Relaxed structures from a DFT study of Mo at the (21-31) twin boundary in hcp Ru

They can include metastable forms and reference structures, such as a clean host or a free molecule. Learned potentials proposed many of the starting structures, and made any amorphous part.

A periodic cell (MoRu167), relaxed in r2SCAN with the first 24 atoms held:
168
Lattice="8.6692 6.1701 0 -6.474 6.1701 0 0 0 24.8674" pbc="T T T"
Ru -2.416 6.273 0.571
Ru 2.632 6.273 0.571
Ru 7.68 6.273 0.571
Ru -1.919 2.56 0.914
Ru 3.129 2.56 0.914
Ru 1.702 8.73 0.914
Ru -0.534 4.715 1.592
Ru 4.514 4.715 1.592
Ru 3.087 10.885 1.592
Ru 0.551 2.303 1.689
Ru -0.875 8.473 1.689
Ru 4.173 8.473 1.689
Ru -2.361 2.955 23.524
Ru 2.687 2.955 23.524
Ru -3.431 5.287 23.465
Ru 1.617 5.287 23.465
Ru 6.665 5.287 23.465
Ru 1.261 9.125 23.524
Ru 0.234 3.251 24.295
Ru -1.192 9.421 24.295
Ru 3.856 9.421 24.295
Ru -5.105 6.892 24.648
Ru -0.057 6.892 24.648
Ru 4.99 6.892 24.648
Ru -3.016 4.409 2.401
Ru 2.032 4.409 2.402
Ru 0.606 10.579 2.403
Ru -4.114 6.79 2.511
Ru 0.933 6.79 2.512
Ru 5.981 6.791 2.512
Ru -0.158 0.358 3.261
Ru -1.585 6.528 3.26
Ru 3.463 6.528 3.261
Ru -1.243 2.752 3.477
Ru 3.806 2.753 3.478
Ru 2.379 8.923 3.478
Ru 1.278 2.458 4.16
Ru -0.147 8.629 4.16
Ru 4.9 8.629 4.16
Ru -4.86 4.863 4.258
Ru 0.188 4.863 4.256
Ru 5.236 4.863 4.259
Ru -2.337 4.572 4.992
Ru 2.712 4.573 4.993
Ru 1.286 10.742 4.994
Ru -3.402 6.968 5.137
Ru 1.646 6.968 5.137
Ru 6.693 6.968 5.137
Ru 0.546 0.507 5.856
Ru -0.879 6.677 5.855
Ru 4.168 6.677 5.858
Ru -0.529 2.927 6.019
Ru -1.954 9.097 6.021
Ru 3.092 9.098 6.022
Ru 2.002 2.614 6.733
Ru 0.575 8.785 6.733
Ru 5.622 8.784 6.733
Ru -4.131 5.032 6.879
Ru 0.92 5.032 6.877
Ru 5.967 5.034 6.881
Ru -1.606 4.748 7.626
Ru 3.447 4.748 7.63
Ru 2.017 10.918 7.635
Ru -2.662 7.141 7.757
Ru 2.389 7.143 7.76
Ru 7.438 7.141 7.759
Ru -5.19 6.845 8.475
Ru -0.146 6.842 8.467
Ru 4.907 6.845 8.477
Ru 0.195 3.092 8.592
Ru -1.229 9.263 8.599
Ru 3.819 9.264 8.598
Ru -2.303 2.797 9.279
Ru 2.749 2.794 9.281
Ru 1.323 8.972 9.282
Ru -3.439 5.179 9.53
Ru 1.619 5.171 9.516
Ru 6.658 5.176 9.538
Ru -0.917 4.894 10.237
Ru 4.127 4.89 10.266
Ru 2.699 11.06 10.267
Ru -0.532 1.111 10.357
Ru -1.958 7.277 10.362
Ru 3.103 7.279 10.361
Ru 0.594 7.04 10.996
Ru -4.475 7.056 11.026
Ru 5.636 7.055 11.033
Ru 0.94 3.227 11.078
Ru -0.491 9.377 11.095
Ru 4.561 9.381 11.094
Ru -1.647 2.929 11.855
Ru 3.381 2.91 11.872
Ru 1.959 9.08 11.866
Ru -2.802 5.435 12.2
Ru 2.266 5.442 12.198
Ru 7.309 5.448 12.21
Ru -5.482 6.084 13.004
Mo -0.478 6.091 12.994
Ru 4.615 6.078 13.006
Ru 0.512 3.607 13.348
Ru -0.929 9.787 13.35
Ru 4.114 9.788 13.351
Ru -0.898 1.463 14.028
Ru 2.723 7.628 14.023
Ru -1.972 3.874 14.119
Ru 3.068 3.89 14.125
Ru -2.326 7.649 14.053
Ru 1.646 10.047 14.125
Ru 5.206 7.936 14.841
Ru 1.585 1.765 14.851
Ru -3.781 5.558 14.945
Ru 0.169 7.957 14.861
Ru 1.264 5.559 14.961
Ru 6.311 5.556 14.953
Ru -1.271 5.818 15.709
Ru 3.786 5.825 15.701
Ru 2.354 11.99 15.7
Ru -0.185 3.43 15.913
Ru -1.612 9.598 15.915
Ru 3.439 9.594 15.918
Ru -2.703 3.721 16.595
Ru 2.344 3.717 16.598
Ru 0.921 9.893 16.605
Ru -3.045 7.487 16.704
Ru 2.012 7.486 16.699
Ru 7.055 7.485 16.696
Ru 0.908 1.606 17.434
Ru -0.514 7.773 17.435
Ru 4.536 7.775 17.436
Ru -4.496 5.379 17.575
Ru 0.552 5.377 17.579
Ru 5.6 5.382 17.581
Ru -1.972 5.668 18.299
Ru 3.078 5.667 18.296
Ru 1.65 11.836 18.293
Ru -0.894 3.249 18.461
Ru 4.155 3.248 18.462
Ru 2.729 9.418 18.464
Ru -3.425 3.558 19.172
Ru 1.623 3.558 19.173
Ru 0.197 9.729 19.174
Ru -3.769 7.311 19.322
Ru 1.281 7.311 19.32
Ru 6.329 7.31 19.32
Ru 0.181 1.425 20.073
Ru -1.246 7.594 20.072
Ru 3.802 7.594 20.071
Ru -5.239 5.202 20.197
Ru -0.191 5.202 20.2
Ru 4.857 5.201 20.2
Ru -2.706 5.496 20.915
Ru 2.342 5.495 20.916
Ru 7.389 5.495 20.916
Ru -1.619 3.08 21.035
Ru 3.429 3.078 21.035
Ru 2.003 9.248 21.036
Ru 0.88 3.373 21.72
Ru -0.546 9.544 21.721
Ru 4.502 9.544 21.719
Ru -4.458 7.164 21.971
Ru 0.589 7.163 21.971
Ru 5.637 7.164 21.971
Ru -0.501 1.278 22.699
Ru -1.927 7.448 22.699
Ru 3.121 7.448 22.699
Ru -0.889 5.061 22.798
Ru 4.159 5.062 22.799
Ru 2.733 11.232 22.798

A periodic cell (MoRu167), relaxed in r2SCAN with the first 24 atoms held:
168
Lattice="8.6692 6.1701 0 -6.474 6.1701 0 0 0 24.8674" pbc="T T T"
Ru -2.416 6.273 0.571
Ru 2.632 6.273 0.571
Ru 7.68 6.273 0.571
Ru -1.919 2.56 0.914
Ru 3.129 2.56 0.914
Ru 1.702 8.73 0.914
Ru -0.534 4.715 1.592
Ru 4.514 4.715 1.592
Ru 3.087 10.885 1.592
Ru 0.551 2.303 1.689
Ru -0.875 8.473 1.689
Ru 4.173 8.473 1.689
Ru -2.361 2.955 23.524
Ru 2.687 2.955 23.524
Ru -3.431 5.287 23.465
Ru 1.617 5.287 23.465
Ru 6.665 5.287 23.465
Ru 1.261 9.125 23.524
Ru 0.234 3.251 24.295
Ru -1.192 9.421 24.295
Ru 3.856 9.421 24.295
Ru -5.105 6.892 24.648
Ru -0.057 6.892 24.648
Ru 4.99 6.892 24.648
Ru -3.016 4.411 2.403
Ru 2.032 4.411 2.402
Ru 0.606 10.581 2.403
Ru -4.114 6.793 2.513
Ru 0.933 6.792 2.512
Ru 5.981 6.792 2.513
Ru -0.158 0.361 3.262
Ru -1.585 6.531 3.262
Ru 3.463 6.531 3.261
Ru -1.243 2.757 3.478
Ru 3.805 2.756 3.478
Ru 2.379 8.926 3.478
Ru 1.277 2.463 4.161
Ru -0.149 8.633 4.16
Ru 4.9 8.633 4.16
Ru -4.86 4.867 4.26
Ru 0.187 4.867 4.259
Ru 5.235 4.867 4.259
Ru -2.337 4.577 4.995
Ru 2.71 4.578 4.994
Ru 1.284 10.747 4.995
Ru -3.403 6.974 5.14
Ru 1.645 6.974 5.138
Ru 6.693 6.974 5.138
Ru 0.546 0.513 5.859
Ru -0.88 6.683 5.858
Ru 4.167 6.683 5.858
Ru -0.529 2.934 6.023
Ru -1.955 9.103 6.022
Ru 3.092 9.104 6.021
Ru 2.001 2.622 6.736
Ru 0.574 8.792 6.735
Ru 5.622 8.793 6.734
Ru -4.13 5.042 6.883
Ru 0.917 5.041 6.882
Ru 5.966 5.04 6.882
Ru -1.607 4.757 7.633
Ru 3.442 4.757 7.629
Ru 2.018 10.927 7.632
Ru -2.66 7.148 7.763
Ru 2.386 7.15 7.76
Ru 7.438 7.151 7.761
Ru -5.188 6.856 8.483
Ru -0.149 6.854 8.482
Ru 4.906 6.856 8.475
Ru 0.195 3.103 8.598
Ru -1.232 9.273 8.598
Ru 3.815 9.274 8.597
Ru -2.305 2.805 9.283
Ru 2.743 2.805 9.281
Ru 1.32 8.978 9.282
Ru -3.439 5.187 9.534
Ru 1.612 5.193 9.53
Ru 6.661 5.186 9.528
Ru 4.132 4.913 10.245
Ru -0.924 4.9 10.263
Ru 2.698 11.072 10.266
Ru -0.529 1.118 10.358
Ru -1.962 7.29 10.384
Ru 3.088 7.292 10.354
Ru 0.578 7.065 11.023
Ru 5.629 7.058 11.025
Ru 0.936 3.239 11.089
Ru -4.46 7.071 11.05
Ru -0.488 9.397 11.087
Ru 4.555 9.388 11.087
Ru 3.395 2.97 11.841
Ru -1.652 2.909 11.861
Ru 1.96 9.093 11.864
Ru -2.801 5.406 12.192
Ru 2.252 5.474 12.206
Ru 7.307 5.455 12.214
Ru -0.423 6.011 12.997
Ru -5.476 6.071 13.009
Ru 4.61 6.079 13.006
Ru -0.914 9.819 13.349
Ru 0.526 3.571 13.362
Ru 4.121 9.766 13.353
Mo -2.36 7.573 13.892
Ru -0.889 1.452 14.035
Ru 2.732 7.623 14.031
Ru -1.964 3.863 14.118
Ru 3.069 3.886 14.116
Ru 1.648 10.042 14.124
Ru 0.164 7.93 14.827
Ru 5.213 7.928 14.846
Ru 1.592 1.758 14.862
Ru -3.777 5.536 14.945
Ru 1.25 5.552 14.953
Ru 6.315 5.556 14.957
Ru -1.263 5.818 15.686
Ru 3.782 5.812 15.702
Ru 2.357 11.98 15.703
Ru -0.189 3.422 15.923
Ru -1.614 9.582 15.905
Ru 3.437 9.579 15.92
Ru -2.704 3.71 16.596
Ru 2.351 3.705 16.59
Ru 0.915 9.876 16.595
Ru -3.036 7.482 16.709
Ru 2.009 7.475 16.696
Ru 7.059 7.479 16.7
Ru 0.913 1.596 17.438
Ru -0.517 7.768 17.422
Ru 4.536 7.766 17.437
Ru -4.493 5.369 17.574
Ru 0.556 5.37 17.577
Ru 5.598 5.369 17.575
Ru -1.97 5.661 18.294
Ru 3.075 5.662 18.293
Ru 1.652 11.83 18.295
Ru -0.893 3.242 18.461
Ru 4.155 3.241 18.456
Ru 2.727 9.409 18.461
Ru -3.424 3.552 19.171
Ru 1.625 3.551 19.172
Ru 0.196 9.723 19.17
Ru -3.766 7.302 19.321
Ru 1.28 7.305 19.319
Ru 6.328 7.304 19.319
Ru 0.18 1.419 20.072
Ru -1.245 7.589 20.068
Ru 3.801 7.589 20.07
Ru -5.239 5.196 20.199
Ru -0.189 5.197 20.197
Ru 4.857 5.197 20.198
Ru -2.705 5.491 20.915
Ru 2.342 5.492 20.915
Ru 7.389 5.491 20.914
Ru -1.618 3.075 21.036
Ru 3.429 3.075 21.035
Ru 2.003 9.244 21.034
Ru 0.881 3.371 21.718
Ru -0.546 9.541 21.719
Ru 4.501 9.54 21.72
Ru -4.457 7.161 21.968
Ru 0.589 7.161 21.969
Ru 5.637 7.161 21.97
Ru -0.5 1.277 22.699
Ru -1.926 7.446 22.699
Ru 3.121 7.446 22.7
Ru -0.889 5.06 22.798
Ru 4.159 5.06 22.798
Ru 2.733 11.23 22.797

A periodic cell (MoRu167), relaxed in r2SCAN with the first 24 atoms held:
168
Lattice="8.6692 6.1701 0 -6.474 6.1701 0 0 0 24.8674" pbc="T T T"
Ru -2.416 6.273 0.571
Ru 2.632 6.273 0.571
Ru 7.68 6.273 0.571
Ru -1.919 2.56 0.914
Ru 3.129 2.56 0.914
Ru 1.702 8.73 0.914
Ru -0.534 4.715 1.592
Ru 4.514 4.715 1.592
Ru 3.087 10.885 1.592
Ru 0.551 2.303 1.689
Ru -0.875 8.473 1.689
Ru 4.173 8.473 1.689
Ru -2.361 2.955 23.524
Ru 2.687 2.955 23.524
Ru -3.431 5.287 23.465
Ru 1.617 5.287 23.465
Ru 6.665 5.287 23.465
Ru 1.261 9.125 23.524
Ru 0.234 3.251 24.295
Ru -1.192 9.421 24.295
Ru 3.856 9.421 24.295
Ru -5.105 6.892 24.648
Ru -0.057 6.892 24.648
Ru 4.99 6.892 24.648
Ru -3.016 4.41 2.403
Ru 2.032 4.41 2.403
Ru 0.606 10.58 2.403
Ru -4.115 6.792 2.512
Ru 0.933 6.791 2.513
Ru 5.981 6.792 2.513
Ru -0.159 0.359 3.262
Ru -1.585 6.529 3.262
Ru 3.462 6.529 3.261
Ru -1.243 2.754 3.479
Ru 3.804 2.755 3.478
Ru 2.378 8.925 3.478
Ru 1.277 2.461 4.161
Ru -0.149 8.631 4.161
Ru 4.898 8.631 4.161
Ru -4.862 4.865 4.259
Ru 0.186 4.865 4.259
Ru 5.234 4.865 4.259
Ru -2.338 4.575 4.994
Ru 2.71 4.574 4.995
Ru 1.283 10.745 4.994
Ru -3.404 6.971 5.138
Ru 1.644 6.971 5.137
Ru 6.692 6.97 5.138
Ru 0.544 0.51 5.859
Ru -0.882 6.679 5.858
Ru 4.166 6.679 5.858
Ru -0.531 2.93 6.022
Ru -1.957 9.1 6.022
Ru 3.091 9.101 6.022
Ru 1.999 2.618 6.736
Ru 0.573 8.788 6.734
Ru 5.621 8.788 6.734
Ru -4.132 5.037 6.883
Ru 0.916 5.037 6.882
Ru 5.963 5.037 6.882
Ru -1.607 4.753 7.633
Ru 3.441 4.752 7.633
Ru 2.014 10.923 7.633
Ru -2.661 7.144 7.761
Ru 2.387 7.145 7.761
Ru 7.434 7.145 7.762
Ru -0.145 6.849 8.477
Ru 4.903 6.85 8.477
Ru -5.193 6.851 8.48
Ru 0.194 3.097 8.6
Ru -1.233 9.267 8.598
Ru 3.813 9.267 8.596
Ru -2.305 2.802 9.281
Ru 2.747 2.8 9.283
Ru 1.315 8.972 9.282
Ru -3.441 5.183 9.531
Ru 1.608 5.177 9.532
Ru 6.653 5.181 9.533
Ru -0.923 4.897 10.259
Ru 4.121 4.896 10.265
Ru 2.693 11.065 10.259
Ru -0.537 1.114 10.365
Ru -1.962 7.282 10.361
Ru 3.087 7.285 10.356
Ru -4.469 7.054 11.033
Ru 0.58 7.057 11.025
Ru 5.626 7.06 11.029
Ru 0.942 3.215 11.088
Ru -0.493 9.388 11.09
Ru 4.555 9.393 11.086
Ru -1.662 2.932 11.854
Ru 3.386 2.914 11.868
Ru 1.962 9.087 11.859
Ru 7.287 5.442 12.206
Ru -2.793 5.455 12.219
Ru 2.257 5.452 12.209
Ru -5.492 6.016 12.985
Ru -0.438 6.094 12.999
Ru 4.615 6.075 13.001
Ru 0.465 3.669 13.336
Ru 4.126 9.766 13.348
Ru -0.922 9.79 13.353
Ru -0.913 1.455 14.003
Ru -2.289 7.632 14.03
Ru 2.733 7.627 14.029
Ru -1.978 3.865 14.125
Ru 3.072 3.886 14.122
Ru 1.652 10.039 14.121
Mo 1.6 1.766 14.763
Ru 0.176 7.936 14.849
Ru -3.773 5.541 14.946
Ru 6.314 5.555 14.947
Ru 5.208 7.933 14.851
Ru 1.268 5.556 14.955
Ru -1.275 5.82 15.697
Ru 3.782 5.818 15.707
Ru 2.355 11.987 15.701
Ru -0.176 3.414 15.908
Ru -1.613 9.59 15.912
Ru 3.442 9.592 15.915
Ru -2.702 3.711 16.604
Ru 2.347 3.732 16.599
Ru 0.918 9.884 16.596
Ru -3.046 7.487 16.689
Ru 2.01 7.481 16.701
Ru 7.064 7.478 16.692
Ru 0.906 1.593 17.435
Ru -0.507 7.774 17.429
Ru 4.536 7.771 17.435
Ru -4.499 5.378 17.572
Ru 0.549 5.377 17.576
Ru 5.602 5.373 17.577
Ru -1.972 5.66 18.292
Ru 3.078 5.665 18.297
Ru 1.653 11.837 18.292
Ru -0.892 3.245 18.457
Ru 4.155 3.243 18.459
Ru 2.727 9.416 18.46
Ru -3.424 3.557 19.17
Ru 1.623 3.553 19.168
Ru 0.196 9.724 19.173
Ru -3.765 7.307 19.317
Ru 1.282 7.309 19.321
Ru 6.329 7.308 19.32
Ru 0.181 1.422 20.074
Ru -1.244 7.59 20.069
Ru 3.802 7.591 20.07
Ru -5.238 5.199 20.197
Ru -0.191 5.198 20.197
Ru 4.858 5.199 20.198
Ru -2.705 5.493 20.916
Ru 2.342 5.494 20.916
Ru 7.389 5.493 20.916
Ru -1.619 3.079 21.036
Ru 3.429 3.075 21.033
Ru 2.003 9.246 21.034
Ru 0.879 3.373 21.722
Ru -0.547 9.542 21.719
Ru 4.502 9.544 21.719
Ru -4.457 7.164 21.972
Ru 0.59 7.162 21.971
Ru 5.636 7.163 21.969
Ru -0.499 1.278 22.692
Ru -1.926 7.448 22.698
Ru 3.121 7.447 22.698
Ru -0.888 5.062 22.799
Ru 4.159 5.061 22.798
Ru 2.734 11.231 22.798

A periodic cell (MoRu167), relaxed in r2SCAN with the first 24 atoms held:
168
Lattice="8.6692 6.1701 0 -6.474 6.1701 0 0 0 24.8674" pbc="T T T"
Ru -2.416 6.273 0.571
Ru 2.632 6.273 0.571
Ru 7.68 6.273 0.571
Ru -1.919 2.56 0.914
Ru 3.129 2.56 0.914
Ru 1.702 8.73 0.914
Ru -0.534 4.715 1.592
Ru 4.514 4.715 1.592
Ru 3.087 10.885 1.592
Ru 0.551 2.303 1.689
Ru -0.875 8.473 1.689
Ru 4.173 8.473 1.689
Ru -2.361 2.955 23.524
Ru 2.687 2.955 23.524
Ru -3.431 5.287 23.465
Ru 1.617 5.287 23.465
Ru 6.665 5.287 23.465
Ru 1.261 9.125 23.524
Ru 0.234 3.251 24.295
Ru -1.192 9.421 24.295
Ru 3.856 9.421 24.295
Ru -5.105 6.892 24.648
Ru -0.057 6.892 24.648
Ru 4.99 6.892 24.648
Ru -3.015 4.409 2.407
Ru 2.031 4.409 2.403
Ru 0.606 10.579 2.403
Ru -4.115 6.792 2.513
Ru 0.933 6.791 2.512
Ru 5.981 6.79 2.512
Ru -0.158 0.358 3.261
Ru -1.584 6.529 3.26
Ru 3.462 6.528 3.261
Ru -1.243 2.751 3.476
Ru 3.806 2.753 3.478
Ru 2.379 8.922 3.478
Ru 1.279 2.459 4.159
Ru -0.148 8.63 4.16
Ru 4.899 8.628 4.158
Ru -4.863 4.861 4.257
Ru 0.186 4.862 4.259
Ru 5.234 4.863 4.258
Ru -2.339 4.571 4.987
Ru 2.711 4.572 4.994
Ru 1.284 10.741 4.996
Ru -3.402 6.966 5.136
Ru 1.644 6.968 5.138
Ru 6.693 6.968 5.138
Ru 0.547 0.506 5.857
Ru -0.88 6.675 5.861
Ru 4.166 6.675 5.857
Ru -0.528 2.927 6.022
Ru -1.955 9.097 6.024
Ru 3.094 9.099 6.022
Ru 2.006 2.612 6.733
Ru 0.576 8.788 6.734
Ru 5.623 8.785 6.736
Ru -4.129 5.032 6.882
Ru 0.918 5.031 6.887
Ru 5.966 5.034 6.88
Ru 3.447 4.748 7.629
Ru -1.6 4.752 7.629
Ru 2.016 10.919 7.632
Ru -2.658 7.141 7.764
Ru 2.384 7.139 7.761
Ru 7.436 7.139 7.76
Ru -5.189 6.846 8.477
Ru -0.147 6.846 8.473
Ru 4.898 6.84 8.474
Ru 0.193 3.089 8.597
Ru -1.232 9.263 8.602
Ru 3.813 9.261 8.597
Ru -2.312 2.781 9.282
Ru 2.732 2.802 9.278
Ru 1.317 8.97 9.285
Ru -3.435 5.173 9.525
Ru 1.606 5.184 9.537
Ru 6.655 5.177 9.527
Mo -0.927 4.876 10.309
Ru 4.124 4.89 10.265
Ru 2.691 11.07 10.264
Ru -0.537 1.116 10.367
Ru -1.955 7.285 10.36
Ru 3.084 7.28 10.361
Ru -4.452 7.037 11.016
Ru 5.62 7.044 11.021
Ru 0.587 7.065 11.046
Ru 0.951 3.184 11.103
Ru -0.488 9.395 11.093
Ru 4.553 9.39 11.087
Ru -1.687 2.905 11.877
Ru 3.401 2.915 11.868
Ru 1.97 9.098 11.864
Ru -2.804 5.447 12.227
Ru 2.26 5.444 12.205
Ru 7.299 5.455 12.213
Ru -5.491 6.083 13.003
Ru -0.433 6.098 13.023
Ru 4.609 6.074 13.007
Ru 0.482 3.641 13.341
Ru -0.931 9.793 13.354
Ru 4.116 9.799 13.351
Ru -0.887 1.464 14.041
Ru -2.315 7.637 14.04
Ru 2.732 7.636 14.029
Ru -1.977 3.879 14.134
Ru 3.066 3.879 14.124
Ru 1.645 10.05 14.125
Ru 1.59 1.775 14.837
Ru 0.166 7.947 14.849
Ru 5.212 7.94 14.838
Ru -3.785 5.564 14.954
Ru 1.262 5.565 14.954
Ru 6.311 5.561 14.95
Ru -1.269 5.823 15.708
Ru 3.78 5.82 15.699
Ru 2.354 11.99 15.703
Ru -0.179 3.426 15.913
Ru -1.611 9.596 15.916
Ru 3.44 9.594 15.914
Ru -2.702 3.72 16.598
Ru 2.345 3.721 16.598
Ru 0.92 9.89 16.597
Ru -3.039 7.487 16.698
Ru 2.011 7.485 16.698
Ru 7.058 7.485 16.698
Ru 0.913 1.606 17.43
Ru -0.514 7.776 17.433
Ru 4.534 7.775 17.432
Ru -4.496 5.378 17.578
Ru 0.552 5.379 17.578
Ru 5.599 5.38 17.576
Ru -1.971 5.668 18.297
Ru 3.077 5.668 18.295
Ru 1.651 11.838 18.296
Ru -0.893 3.248 18.461
Ru 4.154 3.248 18.461
Ru 2.729 9.418 18.46
Ru -3.425 3.559 19.172
Ru 1.623 3.559 19.172
Ru 0.197 9.73 19.172
Ru -3.768 7.311 19.32
Ru 1.281 7.311 19.32
Ru 6.329 7.311 19.32
Ru 0.181 1.424 20.07
Ru -1.246 7.594 20.072
Ru 3.803 7.594 20.07
Ru -5.239 5.202 20.198
Ru -0.191 5.202 20.198
Ru 4.857 5.202 20.198
Ru -2.706 5.496 20.915
Ru 2.342 5.495 20.915
Ru 7.389 5.496 20.915
Ru -1.618 3.079 21.035
Ru 3.429 3.079 21.035
Ru 2.003 9.249 21.035
Ru 0.88 3.374 21.719
Ru -0.546 9.544 21.719
Ru 4.501 9.544 21.72
Ru -4.458 7.164 21.971
Ru 0.589 7.164 21.971
Ru 5.637 7.164 21.971
Ru -0.501 1.279 22.698
Ru -1.926 7.448 22.699
Ru 3.121 7.448 22.698
Ru -0.888 5.062 22.799
Ru 4.159 5.062 22.798
Ru 2.733 11.232 22.798

A periodic cell (MoRu167), relaxed in r2SCAN with the first 24 atoms held:
168
Lattice="8.6692 6.1701 0 -6.474 6.1701 0 0 0 24.8674" pbc="T T T"
Ru -2.416 6.273 0.571
Ru 2.632 6.273 0.571
Ru 7.68 6.273 0.571
Ru -1.919 2.56 0.914
Ru 3.129 2.56 0.914
Ru 1.702 8.73 0.914
Ru -0.534 4.715 1.592
Ru 4.514 4.715 1.592
Ru 3.087 10.885 1.592
Ru 0.551 2.303 1.689
Ru -0.875 8.473 1.689
Ru 4.173 8.473 1.689
Ru -2.361 2.955 23.524
Ru 2.687 2.955 23.524
Ru -3.431 5.287 23.465
Ru 1.617 5.287 23.465
Ru 6.665 5.287 23.465
Ru 1.261 9.125 23.524
Ru 0.234 3.251 24.295
Ru -1.192 9.421 24.295
Ru 3.856 9.421 24.295
Ru -5.105 6.892 24.648
Ru -0.057 6.892 24.648
Ru 4.99 6.892 24.648
Ru -3.015 4.408 2.403
Ru 2.033 4.408 2.404
Ru 0.606 10.579 2.402
Ru -4.114 6.79 2.511
Ru 0.934 6.79 2.513
Ru 5.982 6.79 2.512
Ru -0.157 0.357 3.261
Ru -1.584 6.527 3.261
Ru 3.464 6.527 3.26
Ru -1.241 2.752 3.478
Ru 3.806 2.752 3.478
Ru 2.38 8.922 3.478
Ru 1.28 2.458 4.16
Ru -0.147 8.628 4.16
Ru 4.901 8.627 4.16
Ru -4.859 4.862 4.257
Ru 0.19 4.862 4.261
Ru 5.236 4.862 4.257
Ru -2.335 4.571 4.995
Ru 2.714 4.571 4.992
Ru 1.287 10.741 4.993
Ru -3.401 6.967 5.136
Ru 1.647 6.967 5.135
Ru 6.695 6.967 5.138
Ru 0.548 0.504 5.857
Ru -0.879 6.676 5.855
Ru 4.17 6.675 5.858
Ru -0.528 2.925 6.021
Ru -1.953 9.096 6.022
Ru 3.096 9.096 6.021
Ru 2.003 2.614 6.734
Ru 0.579 8.782 6.734
Ru 5.626 8.783 6.733
Ru -4.128 5.03 6.881
Ru 0.92 5.033 6.877
Ru 5.969 5.03 6.881
Ru -1.601 4.746 7.631
Ru 3.449 4.745 7.632
Ru 2.02 10.917 7.629
Ru -2.659 7.14 7.758
Ru 2.392 7.137 7.762
Ru 7.44 7.14 7.758
Ru -5.189 6.843 8.477
Ru -0.142 6.846 8.47
Ru 4.91 6.841 8.475
Ru 0.199 3.092 8.601
Ru -1.227 9.256 8.597
Ru 3.818 9.263 8.595
Ru -2.3 2.794 9.284
Ru 2.747 2.797 9.287
Ru 1.32 8.965 9.282
Ru -3.435 5.171 9.53
Ru 1.606 5.168 9.519
Ru 6.666 5.174 9.528
Ru -0.915 4.884 10.261
Ru 4.125 4.895 10.266
Ru -1.959 7.267 10.343
Ru 2.7 11.055 10.262
Ru -0.527 1.103 10.359
Ru 3.102 7.287 10.353
Ru -4.463 7.043 11.023
Ru 0.57 7.046 11.025
Ru 5.644 7.052 11.014
Ru 0.95 3.208 11.096
Ru -0.489 9.392 11.093
Ru 4.561 9.387 11.096
Ru -1.653 2.917 11.861
Ru 3.408 2.89 11.861
Ru 1.958 9.071 11.868
Ru -2.794 5.447 12.209
Ru 7.31 5.443 12.195
Mo 2.26 5.465 12.24
Ru -5.488 6.074 13.005
Ru -0.452 6.089 13.005
Ru 4.599 6.101 12.993
Ru 0.479 3.625 13.352
Ru -0.935 9.794 13.353
Ru 4.114 9.79 13.351
Ru -0.901 1.456 14.027
Ru -2.32 7.634 14.039
Ru -1.983 3.877 14.125
Ru 3.065 3.879 14.119
Ru 2.726 7.651 14.063
Ru 1.643 10.051 14.121
Ru 1.585 1.775 14.836
Ru 0.157 7.942 14.845
Ru 5.212 7.947 14.852
Ru -3.79 5.562 14.951
Ru 1.256 5.568 14.952
Ru 6.309 5.559 14.956
Ru -1.272 5.818 15.706
Ru 3.775 5.826 15.699
Ru 2.349 11.993 15.702
Ru -0.185 3.428 15.917
Ru -1.608 9.597 15.917
Ru 3.436 9.602 15.921
Ru -2.704 3.72 16.6
Ru 2.341 3.723 16.598
Ru 0.915 9.893 16.597
Ru -3.043 7.487 16.698
Ru 2.003 7.487 16.703
Ru 7.056 7.486 16.7
Ru 0.91 1.607 17.43
Ru -0.516 7.774 17.435
Ru 4.532 7.776 17.434
Ru -4.499 5.381 17.575
Ru 0.547 5.379 17.585
Ru 5.596 5.38 17.576
Ru -1.976 5.668 18.296
Ru 3.073 5.669 18.296
Ru 1.648 11.839 18.296
Ru -0.897 3.248 18.463
Ru 4.152 3.249 18.461
Ru 2.725 9.42 18.463
Ru -3.427 3.56 19.172
Ru 1.622 3.558 19.172
Ru 0.194 9.73 19.172
Ru -3.769 7.312 19.321
Ru 1.278 7.313 19.324
Ru 6.326 7.311 19.321
Ru 0.179 1.424 20.071
Ru -1.248 7.595 20.071
Ru 3.8 7.595 20.072
Ru -5.24 5.203 20.199
Ru -0.192 5.202 20.197
Ru 4.854 5.202 20.199
Ru -2.707 5.496 20.916
Ru 2.341 5.495 20.916
Ru 7.388 5.496 20.916
Ru -1.62 3.079 21.035
Ru 3.428 3.079 21.035
Ru 2.002 9.249 21.036
Ru 0.879 3.375 21.719
Ru -0.548 9.544 21.72
Ru 4.501 9.544 21.719
Ru -4.46 7.164 21.971
Ru 0.588 7.164 21.971
Ru 5.636 7.164 21.971
Ru -0.501 1.278 22.698
Ru -1.928 7.448 22.699
Ru 3.12 7.448 22.7
Ru -0.889 5.062 22.8
Ru 4.159 5.062 22.799
Ru 2.733 11.232 22.798
